Relaxed point defects in CsGaS2 (C2/c)

Each is one defect in a periodic cell, named by the atoms that it adds and removes. Nearby atoms may have rearranged, and its site needn't be the most stable one. Unless it was free, the lattice is the bulk crystal's, which may come from another functional.

S in place of one Ga atom (Cs12Ga11S25, charge +2, atomic moments summing to 0.6 μB), loosely relaxed in r2SCAN:
48
Lattice="0 -12.338 0 0.8659 -6.169 -10.913 11.2596 -6.169 0.0038" pbc="T T T"
S 9.441 -17.215 -10.407
S 1.768 -17.564 -10.261
S 5.846 -11.172 -10.315
Ga 7.732 -18.525 -9.602
S 11.471 -12.587 -9.636
Cs 4.25 -8.076 -9.556
Cs 11.518 -20.125 -9.548
Ga 4.08 -12.38 -9.505
Cs 7.515 -14.262 -9.45
S 10.021 -11.437 -8.811
S 5.959 -17.355 -8.75
S 2.361 -11.085 -8.705
S 8.255 -19.785 -7.765
S 4.558 -13.548 -7.597
S 1.148 -7.335 -7.433
Ga 6.567 -18.5 -6.865
Cs 10.357 -16.735 -6.852
Ga 2.842 -12.266 -6.81
Ga 10.577 -12.418 -6.676
Cs 6.48 -10.549 -6.694
Cs 3.025 -16.605 -6.608
S 8.787 -13.565 -5.967
S 1.099 -13.513 -5.986
S 4.89 -7.4 -5.913
S 7.163 -17.255 -5.044
S 11.019 -11.068 -4.952
S 3.376 -11.103 -4.904
Cs 9.164 -7.945 -4.326
Cs 5.505 -14.085 -4.12
Ga 1.661 -12.359 -4.119
Ga 9.288 -12.334 -4.081
Ga 5.521 -6.189 -4.075
Cs 1.833 -7.952 -3.898
S 7.588 -11.055 -3.287
S 11.207 -17.216 -3.235
S 3.866 -4.913 -3.131
S 2.138 -13.58 -2.204
S 9.834 -13.497 -2.203
S 6.161 -7.36 -2.213
Cs 7.893 -16.528 -1.571
Ga 0.484 -12.289 -1.491
Cs 4.525 -10.505 -1.522
Ga 8.1 -12.234 -1.387
Cs 0.676 -4.483 -1.378
Ga 4.438 -6.158 -1.301
S 6.359 -13.493 -0.606
S 9.845 -7.144 -0.534
S 2.735 -7.458 -0.449

Cs in place of one S atom (Cs13Ga12S23, charge +1), relaxed in r2SCAN:
48
Lattice="0 -12.338 0 0.8659 -6.169 -10.913 11.2596 -6.169 0.0038" pbc="T T T"
S 9.329 -17.302 -10.506
S 5.789 -11.252 -10.247
Ga 11.623 -12.589 -9.855
Ga 7.655 -18.602 -9.661
Cs 2.922 -16.26 -9.736
Cs 4.109 -8.152 -9.566
Cs 7.822 -14.158 -9.549
Ga 3.981 -12.418 -9.494
Cs 11.217 -19.984 -9.41
S 10.152 -11.042 -8.919
S 5.954 -17.335 -8.774
S 2.291 -11.143 -8.648
S 8.168 -19.779 -7.763
S 1.039 -7.301 -7.819
S 4.394 -13.72 -7.655
Ga 10.553 -12.225 -7.003
Ga 6.52 -18.484 -6.856
Cs 10.355 -16.659 -6.785
Ga 2.766 -12.352 -6.758
Cs 6.597 -10.59 -6.821
S 8.791 -13.493 -6.194
Cs 2.831 -16.646 -6.106
S 4.838 -7.37 -5.911
S 1.02 -13.502 -5.849
S 7.152 -17.285 -5.016
S 10.96 -11.103 -5.031
S 3.405 -11.186 -4.91
Cs 5.589 -14.129 -4.173
Ga 9.272 -12.414 -4.235
Cs 1.713 -7.99 -4.109
Cs 9.176 -7.949 -4.094
Ga 5.491 -6.203 -4.054
Ga 1.688 -12.382 -3.933
S 7.548 -11.17 -3.383
S 3.899 -4.865 -3.065
S 11.347 -17.259 -2.951
S 9.75 -13.616 -2.338
S 6.056 -7.417 -2.201
S 2.275 -13.618 -2.099
Cs 4.606 -10.59 -1.718
Ga 8.04 -12.361 -1.482
Cs 8.072 -16.793 -1.394
Cs 0.513 -4.445 -1.411
Ga 4.402 -6.153 -1.277
Ga 0.456 -12.53 -1.155
S 6.315 -13.628 -0.635
S 9.851 -7.744 -0.638
S 2.584 -7.352 -0.54

Cs in place of one S atom (Cs13Ga12S23, charge +3), loosely relaxed in r2SCAN:
48
Lattice="0 -12.338 0 0.8659 -6.169 -10.913 11.2596 -6.169 0.0038" pbc="T T T"
S 9.295 -17.169 -10.481
S 5.828 -11.305 -10.197
Cs 2.77 -16.468 -9.935
Ga 7.604 -18.506 -9.693
Ga 11.185 -12.822 -9.507
Ga 3.987 -12.464 -9.508
Cs 4.31 -8.261 -9.46
Cs 11.199 -19.918 -9.404
Cs 7.51 -14.281 -9.334
S 5.825 -17.363 -8.791
S 10.099 -11.044 -8.822
S 2.291 -11.169 -8.683
S 8.116 -19.756 -7.841
S 1.108 -7.296 -7.797
S 4.352 -13.77 -7.661
Ga 6.48 -18.472 -6.878
Cs 10.32 -16.71 -6.775
Ga 2.772 -12.353 -6.79
Ga 10.643 -12.159 -6.821
Cs 6.612 -10.628 -6.792
Cs 2.968 -16.598 -6.134
S 8.951 -13.482 -6.095
S 1.054 -13.494 -5.792
S 4.877 -7.389 -5.843
S 7.151 -17.221 -5.089
S 3.433 -11.113 -4.959
S 11.115 -11.052 -4.927
Cs 9.048 -7.989 -4.4
Cs 5.687 -14.079 -4.196
Ga 9.396 -12.372 -4.134
Ga 1.76 -12.276 -4.014
Cs 1.801 -7.931 -4.038
Ga 5.556 -6.151 -4.037
S 7.666 -11.102 -3.387
S 11.202 -17.251 -3.087
S 3.962 -4.837 -3.013
S 9.834 -13.54 -2.222
S 6.235 -7.31 -2.181
S 2.277 -13.448 -2.022
Cs 4.763 -10.422 -1.8
Ga 0.251 -12.717 -1.686
Ga 8.089 -12.264 -1.454
Cs 7.928 -16.592 -1.383
Cs 0.674 -4.506 -1.356
Ga 4.494 -6.169 -1.258
S 6.305 -13.492 -0.696
S 9.95 -7.603 -0.543
S 2.703 -7.445 -0.545

Cs in place of one S atom (Cs13Ga12S23, charge -1), loosely relaxed in r2SCAN:
48
Lattice="0 -12.338 0 0.8659 -6.169 -10.913 11.2596 -6.169 0.0038" pbc="T T T"
S 9.456 -17.378 -10.373
S 5.726 -10.941 -10.43
Cs 3.399 -15.928 -9.699
Cs 8.218 -14.075 -9.678
Ga 3.993 -12.171 -9.627
Cs 3.662 -7.941 -9.643
Ga 7.729 -18.633 -9.538
Cs 11.201 -20.336 -9.389
Ga 11.915 -11.984 -9.401
S 2.203 -11.079 -8.76
S 6.105 -17.324 -8.621
S 9.666 -11.116 -8.586
S 4.638 -13.417 -7.815
S 8.278 -19.824 -7.665
S 0.708 -7.543 -7.46
Ga 2.828 -12.307 -6.926
Ga 6.615 -18.56 -6.765
Cs 10.304 -16.743 -6.813
Ga 10.286 -12.377 -6.835
Cs 6.656 -10.583 -6.838
Cs 2.57 -17.027 -6.329
S 1.195 -13.678 -6.15
S 8.543 -13.623 -5.933
S 4.908 -7.47 -5.902
S 3.376 -11.15 -5.069
S 7.246 -17.4 -4.909
S 10.804 -11.168 -4.884
Cs 5.454 -14.197 -4.244
Ga 1.664 -12.495 -4.186
Ga 9.158 -12.486 -4.074
Ga 5.509 -6.272 -4.054
Cs 1.569 -8.139 -4.038
Cs 9.336 -7.981 -3.925
S 11.184 -17.412 -3.52
S 3.882 -4.886 -3.258
S 7.511 -11.159 -3.192
S 2.367 -13.743 -2.478
S 9.727 -13.653 -2.181
S 6.011 -7.412 -2.127
Cs 4.464 -10.783 -1.851
Cs 8.302 -16.865 -1.383
Ga 4.373 -6.007 -1.361
Cs 0.443 -4.245 -1.415
Ga 8.032 -12.387 -1.336
Ga 0.951 -11.922 -1.267
S 2.493 -7.089 -0.649
S 6.315 -13.641 -0.496
S 10.458 -7.207 -0.391

Cs in place of one S atom (Cs13Ga12S23, charge +2, atomic moments summing to 0.5 μB), relaxed in r2SCAN:
48
Lattice="0 -12.338 0 0.8659 -6.169 -10.913 11.2596 -6.169 0.0038" pbc="T T T"
S 9.327 -17.261 -10.534
S 5.789 -11.287 -10.215
Cs 2.871 -16.364 -9.812
Ga 11.455 -12.68 -9.76
Ga 7.648 -18.567 -9.683
Cs 7.673 -14.215 -9.504
Ga 3.958 -12.435 -9.484
Cs 4.224 -8.209 -9.521
Cs 11.216 -19.941 -9.38
S 10.154 -11.029 -8.937
S 5.929 -17.336 -8.784
S 2.284 -11.142 -8.624
S 8.155 -19.765 -7.794
S 1.097 -7.259 -7.846
S 4.341 -13.76 -7.651
Ga 10.593 -12.185 -6.975
Ga 6.512 -18.471 -6.864
Cs 10.312 -16.681 -6.779
Cs 6.562 -10.582 -6.793
Ga 2.75 -12.361 -6.744
S 8.853 -13.47 -6.222
Cs 2.865 -16.614 -6.1
S 4.845 -7.361 -5.894
S 1.002 -13.489 -5.792
S 7.167 -17.277 -5.027
S 11.009 -11.081 -5.025
S 3.411 -11.19 -4.89
Cs 5.646 -14.141 -4.194
Ga 9.313 -12.408 -4.243
Cs 9.116 -7.976 -4.199
Cs 1.757 -7.98 -4.069
Ga 5.508 -6.185 -4.047
Ga 1.704 -12.359 -3.927
S 7.588 -11.163 -3.411
S 3.921 -4.852 -3.038
S 11.294 -17.267 -2.936
S 9.773 -13.613 -2.352
S 6.105 -7.385 -2.191
S 2.265 -13.58 -2.034
Cs 4.695 -10.551 -1.746
Ga 8.067 -12.348 -1.5
Cs 7.991 -16.712 -1.408
Cs 0.563 -4.506 -1.422
Ga 0.356 -12.628 -1.317
Ga 4.417 -6.165 -1.262
S 6.326 -13.591 -0.665
S 9.869 -7.748 -0.598
S 2.598 -7.376 -0.534

Ga in place of one S atom (Cs12Ga13S23, charge +1), relaxed in r2SCAN:
48
Lattice="0 -12.338 0 0.8659 -6.169 -10.913 11.2596 -6.169 0.0038" pbc="T T T"
S 9.402 -17.243 -10.52
S 5.826 -11.227 -10.299
Ga 11.291 -12.838 -9.928
Ga 7.744 -18.556 -9.653
Ga 1.766 -17.078 -9.579
Cs 4.257 -8.126 -9.607
Cs 11.457 -19.926 -9.465
Cs 7.612 -14.253 -9.537
Ga 4.065 -12.406 -9.42
S 10.208 -11.019 -9.034
S 5.955 -17.382 -8.811
S 2.384 -11.078 -8.586
S 1.19 -7.095 -8.014
S 8.278 -19.722 -7.75
S 4.605 -13.502 -7.487
Ga 10.673 -12.105 -7.023
Ga 6.544 -18.484 -6.889
Cs 6.598 -10.536 -6.789
Cs 10.334 -16.737 -6.688
Ga 2.869 -12.241 -6.671
Cs 3.128 -16.505 -6.362
S 8.984 -13.432 -6.266
S 4.88 -7.407 -5.951
S 1.143 -13.473 -5.802
S 11.094 -11.002 -5.091
S 7.072 -17.234 -5.036
S 3.386 -11.062 -4.779
Ga 9.375 -12.323 -4.281
Cs 9.182 -7.936 -4.2
Ga 5.462 -6.232 -4.076
Cs 5.448 -14.077 -4.001
Cs 1.755 -7.954 -3.984
Ga 1.683 -12.319 -3.892
S 7.601 -11.144 -3.433
S 3.798 -4.979 -3.095
S 11.229 -17.261 -2.987
S 9.856 -13.514 -2.381
S 6.062 -7.428 -2.228
S 2.235 -13.501 -1.998
Cs 8.007 -16.726 -1.484
Ga 8.123 -12.289 -1.509
Cs 4.492 -10.549 -1.447
Cs 0.651 -4.427 -1.396
Ga 4.371 -6.219 -1.267
Ga 0.417 -12.385 -1.145
S 9.786 -7.798 -0.767
S 6.435 -13.588 -0.643
S 2.677 -7.481 -0.36

Ga in place of one S atom (Cs12Ga13S23, charge +3), loosely relaxed in r2SCAN:
48
Lattice="0 -12.338 0 0.8659 -6.169 -10.913 11.2596 -6.169 0.0038" pbc="T T T"
S 9.346 -17.237 -10.443
S 5.593 -11.425 -10.323
Ga 7.651 -18.557 -9.623
Ga 3.856 -12.605 -9.464
Ga 11.229 -12.536 -9.512
Cs 4.231 -8.227 -9.461
Cs 7.509 -14.287 -9.336
Cs 11.196 -20.063 -9.204
S 5.863 -17.389 -8.782
S 2.215 -11.227 -8.691
S 9.817 -11.062 -8.738
S 0.997 -7.232 -7.805
S 8.171 -19.768 -7.746
S 4.348 -13.723 -7.565
Ga 6.494 -18.489 -6.871
Cs 10.26 -16.691 -6.901
Ga 10.492 -12.196 -6.794
Cs 6.645 -10.654 -6.817
Ga 2.794 -12.257 -6.733
Cs 2.904 -16.693 -6.548
S 8.877 -13.568 -6.009
S 4.879 -7.463 -5.932
S 1.026 -13.233 -5.625
S 7.113 -17.302 -5.008
S 3.64 -11.025 -4.972
S 11.039 -11.068 -4.929
Cs 9.04 -8.069 -4.293
Cs 1.816 -7.856 -4.296
Cs 5.643 -14.164 -4.168
Ga 9.373 -12.424 -4.078
Ga 5.473 -6.265 -4.089
Ga 2.015 -12.134 -3.931
S 7.633 -11.194 -3.299
S 3.758 -5.04 -3.137
S 0.602 -10.652 -2.657
S 9.881 -13.601 -2.182
S 6.095 -7.448 -2.212
S 2.468 -13.548 -2.102
Cs 4.76 -10.6 -1.572
Ga 0.65 -12.544 -1.485
Cs 7.943 -16.687 -1.435
Ga 8.122 -12.364 -1.385
Ga 4.366 -6.286 -1.369
Cs 0.582 -4.5 -1.335
S 6.386 -13.63 -0.586
S 10.153 -7.318 -0.587
S 2.524 -7.693 -0.502
Ga 1.367 -9.805 -0.234

Ga in place of one S atom (Cs12Ga13S23, charge -1), relaxed in r2SCAN:
48
Lattice="0 -12.338 0 0.8659 -6.169 -10.913 11.2596 -6.169 0.0038" pbc="T T T"
S 9.471 -17.313 -10.374
S 5.723 -11.095 -10.406
Ga 2.49 -16.828 -10.239
Cs 7.971 -14.092 -9.619
Ga 4.037 -12.41 -9.568
Cs 3.872 -7.956 -9.606
Ga 7.751 -18.582 -9.539
Ga 11.711 -12.119 -9.525
Cs 11.417 -20.26 -9.375
S 6.026 -17.331 -8.723
S 2.32 -11.138 -8.729
S 9.708 -11.104 -8.642
S 4.612 -13.563 -7.684
S 8.322 -19.735 -7.644
S 0.782 -7.427 -7.625
Ga 6.595 -18.478 -6.829
Cs 10.372 -16.706 -6.777
Ga 2.895 -12.306 -6.844
Ga 10.351 -12.321 -6.844
Cs 6.664 -10.568 -6.836
Cs 2.82 -16.722 -6.608
S 1.162 -13.554 -6.028
S 4.913 -7.425 -5.956
S 8.644 -13.59 -5.931
S 7.157 -17.275 -4.966
S 3.438 -11.122 -4.976
S 10.909 -11.125 -4.936
Cs 5.464 -14.13 -4.079
Ga 1.712 -12.402 -4.11
Ga 9.239 -12.412 -4.08
Cs 1.684 -7.99 -4.12
Ga 5.473 -6.217 -4.1
Cs 9.306 -7.925 -3.966
S 11.277 -17.295 -3.322
S 3.763 -4.954 -3.255
S 7.55 -11.13 -3.208
S 2.314 -13.671 -2.347
S 9.804 -13.582 -2.187
S 6.057 -7.357 -2.208
Cs 4.488 -10.547 -1.562
Cs 8.175 -16.782 -1.353
Ga 4.319 -6.107 -1.37
Cs 0.523 -4.339 -1.365
Ga 8.087 -12.337 -1.34
Ga 0.782 -12.144 -1.269
S 2.611 -7.38 -0.556
S 6.388 -13.622 -0.503
S 10.242 -7.327 -0.486

Ga in place of one S atom (Cs12Ga13S23, charge -3), loosely relaxed in r2SCAN:
48
Lattice="0 -12.338 0 0.8659 -6.169 -10.913 11.2596 -6.169 0.0038" pbc="T T T"
S 9.472 -17.278 -10.375
S 5.772 -11.074 -10.411
Ga 2.3 -16.673 -10.312
Cs 8.055 -14.054 -9.681
Ga 4.067 -12.395 -9.597
Ga 11.809 -12.072 -9.603
Cs 3.852 -7.873 -9.568
Ga 7.772 -18.545 -9.505
Cs 11.322 -20.265 -9.396
S 2.342 -11.144 -8.748
S 6.122 -17.243 -8.639
S 9.638 -11.163 -8.564
S 4.653 -13.557 -7.721
S 8.335 -19.745 -7.634
S 0.728 -7.542 -7.504
Ga 2.906 -12.34 -6.874
Ga 6.656 -18.451 -6.784
Cs 2.786 -16.827 -6.805
Cs 10.362 -16.729 -6.808
Ga 10.326 -12.388 -6.83
Cs 6.651 -10.584 -6.84
S 1.204 -13.622 -6.083
S 8.579 -13.618 -5.873
S 4.961 -7.415 -5.949
S 3.451 -11.158 -5.009
S 7.231 -17.297 -4.894
S 10.869 -11.134 -4.912
Cs 5.418 -14.152 -4.065
Ga 1.7 -12.452 -4.137
Ga 9.187 -12.392 -4.068
Cs 1.643 -8.04 -4.063
Ga 5.514 -6.225 -4.079
Cs 9.349 -7.938 -3.912
S 11.239 -17.34 -3.499
S 3.804 -4.94 -3.296
S 7.473 -11.118 -3.197
S 2.315 -13.712 -2.408
S 9.785 -13.527 -2.165
S 6.07 -7.385 -2.202
Cs 4.3 -10.615 -1.45
Ga 4.364 -6.069 -1.383
Cs 0.569 -4.294 -1.36
Cs 8.442 -16.775 -1.293
Ga 8.055 -12.3 -1.332
Ga 0.721 -12.015 -1.185
S 2.647 -7.324 -0.602
S 6.38 -13.593 -0.46
S 10.194 -7.404 -0.539

Ga in place of one S atom (Cs12Ga13S23, charge -2, atomic moments summing to 0.3 μB), loosely relaxed in r2SCAN:
48
Lattice="0 -12.338 0 0.8659 -6.169 -10.913 11.2596 -6.169 0.0038" pbc="T T T"
S 9.481 -17.291 -10.38
S 5.762 -11.064 -10.404
Ga 2.325 -16.808 -10.276
Cs 7.954 -14.081 -9.617
Ga 4.063 -12.389 -9.584
Cs 3.864 -7.886 -9.573
Ga 7.785 -18.566 -9.515
Ga 11.738 -12.16 -9.544
Cs 11.4 -20.264 -9.436
S 6.125 -17.268 -8.662
S 2.34 -11.137 -8.736
S 9.666 -11.158 -8.603
S 4.648 -13.553 -7.707
S 8.334 -19.756 -7.634
S 0.737 -7.512 -7.549
Ga 2.903 -12.331 -6.861
Ga 6.645 -18.467 -6.798
Cs 10.379 -16.746 -6.829
Ga 10.332 -12.364 -6.83
Cs 6.644 -10.575 -6.832
Cs 2.846 -16.772 -6.732
S 1.203 -13.614 -6.057
S 4.947 -7.413 -5.956
S 8.601 -13.605 -5.892
S 3.444 -11.14 -5
S 7.202 -17.282 -4.927
S 10.887 -11.132 -4.922
Cs 5.443 -14.117 -4.09
Ga 1.696 -12.423 -4.134
Ga 9.21 -12.397 -4.07
Cs 1.678 -8.012 -4.069
Ga 5.499 -6.212 -4.09
Cs 9.317 -7.95 -3.974
S 11.222 -17.332 -3.458
S 3.795 -4.93 -3.279
S 7.504 -11.124 -3.201
S 2.312 -13.643 -2.361
S 9.792 -13.551 -2.175
S 6.075 -7.35 -2.202
Cs 4.371 -10.566 -1.442
Ga 4.357 -6.06 -1.376
Cs 0.564 -4.313 -1.365
Cs 8.295 -16.781 -1.298
Ga 8.069 -12.315 -1.335
Ga 0.705 -12.076 -1.257
S 2.652 -7.32 -0.589
S 6.385 -13.602 -0.473
S 10.194 -7.39 -0.517
